Relaxed crystal structures

Cs2SiF6 (Fm-3m), relaxed in PBE:
{"group": "Fm-3m", "cell": {"a": 9.093}, "sites": [["Cs", "8c", 0.25, 0.25, 0.25], ["Si", "4a", 0, 0, 0], ["F", "24e", 0.1893, 0, 0]]}

Cs2HfF6 (P-3m1), relaxed in PBE:
{"group": "P-3m1", "cell": {"a": 6.499, "c": 5.192}, "sites": [["Hf", "1a", 0, 0, 0], ["Cs", "2d", "1/3", "2/3", 0.6903], ["F", "6i", 0.1497, 0.8503, 0.216]]}

CsPbF3 (R3c), relaxed in PBE:
{"group": "R3c", "cell": {"a": 6.942, "c": 16.747}, "sites": [["Pb", "6a", 0, 0, 0.012], ["Cs", "6a", 0, 0, 0.2663], ["F", "18b", 0.4539, 0.0158, 0.2587]]}

CsLu2F7 (Cmmm), relaxed in PBE:
{"group": "Cmmm", "cell": {"a": 6.961, "b": 11.577, "c": 4.357}, "sites": [["Cs", "2c", 0.5, 0, 0.5], ["Lu", "4i", 0, 0.1906, 0], ["F", "2a", 0, 0, 0], ["F", "4j", 0, 0.1963, 0.5], ["F", "8p", 0.3113, 0.1503, 0]]}

CsYbF3 (Pm-3m), relaxed in PBE:
{"group": "Pm-3m", "cell": {"a": 4.67}, "sites": [["Cs", "1b", 0.5, 0.5, 0.5], ["Yb", "1a", 0, 0, 0], ["F", "3d", 0.5, 0, 0]]}

CsPb2F5 (I4/mcm), relaxed in PBE:
{"group": "I4/mcm", "cell": {"a": 7.171, "c": 13.635}, "sites": [["Cs", "4a", 0, 0, 0.25], ["Pb", "8h", 0.1692, 0.6692, 0], ["F", "4c", 0, 0, 0], ["F", "16l", 0.1601, 0.6601, 0.388]]}

Cs2TlAlF6 (Fm-3m), relaxed in PBE:
{"group": "Fm-3m", "cell": {"a": 9.216}, "sites": [["Cs", "8c", 0.25, 0.25, 0.25], ["Al", "4a", 0, 0, 0], ["Tl", "4b", 0.5, 0.5, 0.5], ["F", "24e", 0.2008, 0, 0]]}

CsTl2LuF6 (Pc), relaxed in PBE:
{"group": "Pn", "cell": {"a": 6.585, "b": 7.037, "c": 9.674, "beta": 90.19}, "sites": [["Lu", "2a", 0, 0.2487, 0], ["Tl", "2a", 0.0053, 0.2419, 0.5109], ["Cs", "2a", 0.511, 0.2191, 0.255], ["Tl", "2a", 0.4978, 0.3038, 0.7812], ["F", "2a", 0.0587, 0.3099, 0.2146], ["F", "2a", 0.9154, 0.2077, 0.7849], ["F", "2a", 0.7237, 0.4155, 0.0104], ["F", "2a", 0.27, 0.0791, 0.9706], ["F", "2a", 0.1881, 0.4876, 0.942], ["F", "2a", 0.8327, 0.9963, 0.0527]]}

CsPbLuF6 (C2/c), relaxed in PBE:
{"group": "C2/c", "cell": {"a": 5.774, "b": 20.037, "c": 5.98, "beta": 96.65}, "sites": [["Lu", "4e", 0, 0.0925, 0.25], ["Pb", "4e", 0, 0.4256, 0.25], ["Cs", "4e", 0, 0.7491, 0.25], ["F", "8f", 0.2376, -0.0166, -0.1008], ["F", "8f", 0.2313, 0.1525, 0.4903], ["F", "8f", 0.7634, 0.1273, 0.4782]]}

CsPbLaF6 (Cmcm), relaxed in PBE:
{"group": "Cmcm", "cell": {"a": 6.012, "b": 19.97, "c": 5.937}, "sites": [["Cs", "4c", 0, 0.2499, 0.25], ["Pb", "4c", 0, 0.582, 0.25], ["La", "4c", 0, 0.9223, 0.25], ["F", "8e", 0.226, 0, 0], ["F", "16h", 0.2418, 0.1412, 0.5093]]}

CsBi2F7 (C2/c), relaxed in PBE:
{"group": "C2/c", "cell": {"a": 19.532, "b": 4.949, "c": 8.543, "beta": 104.14}, "sites": [["Cs", "4e", 0, 0.0133, 0.25], ["Bi", "8f", 0.1681, 0.4548, 0.102], ["F", "4c", 0.25, 0.25, 0], ["F", "8f", 0.2288, 0.2471, 0.311], ["F", "8f", 0.1099, 0.0803, 0.0583], ["F", "8f", 0.1032, 0.5226, 0.2891]]}

CsLa2F7 (C2/c), relaxed in PBE:
{"group": "C2/c", "cell": {"a": 20.066, "b": 4.585, "c": 8.225, "beta": 101.3}, "sites": [["Cs", "4e", 0, 0.019, 0.25], ["La", "8f", 0.1692, 0.5366, 0.0813], ["F", "4c", 0.25, 0.25, 0], ["F", "8f", 0.2222, 0.2667, 0.3296], ["F", "8f", 0.1169, 0.0169, 0.057], ["F", "8f", 0.0996, 0.5257, 0.3007]]}

CsHgF3 (Pm-3m), relaxed in PBE:
{"group": "Pm-3m", "cell": {"a": 4.667}, "sites": [["Cs", "1b", 0.5, 0.5, 0.5], ["Hg", "1a", 0, 0, 0], ["F", "3d", 0.5, 0, 0]]}

CsTl2LuF6 (P21/c), relaxed in PBE:
{"group": "P2_1/n", "cell": {"a": 6.512, "b": 7.244, "c": 9.64, "beta": 90.78}, "sites": [["Lu", "2a", 0, 0, 0], ["Cs", "2d", 0, 0, 0.5], ["Tl", "4e", 0.5063, 0.9686, 0.2272], ["F", "4e", 0.1092, 0.0996, 0.1997], ["F", "4e", 0.7095, 0.1428, 0.0189], ["F", "4e", 0.1466, 0.2319, 0.9003]]}

CsPbHfF7 (C2/c), relaxed in PBE:
{"group": "C2/c", "cell": {"a": 5.643, "b": 20.81, "c": 6.11, "beta": 96.06}, "sites": [["Hf", "4e", 0, 0.1057, 0.25], ["Pb", "4e", 0, 0.4355, 0.25], ["Cs", "4e", 0, 0.754, 0.25], ["F", "4e", 0, 0.2058, 0.25], ["F", "8f", 0.2159, 0.0274, 0.3507], ["F", "8f", 0.2388, 0.1363, 0.5224], ["F", "8f", 0.7574, 0.1163, 0.4736]]}
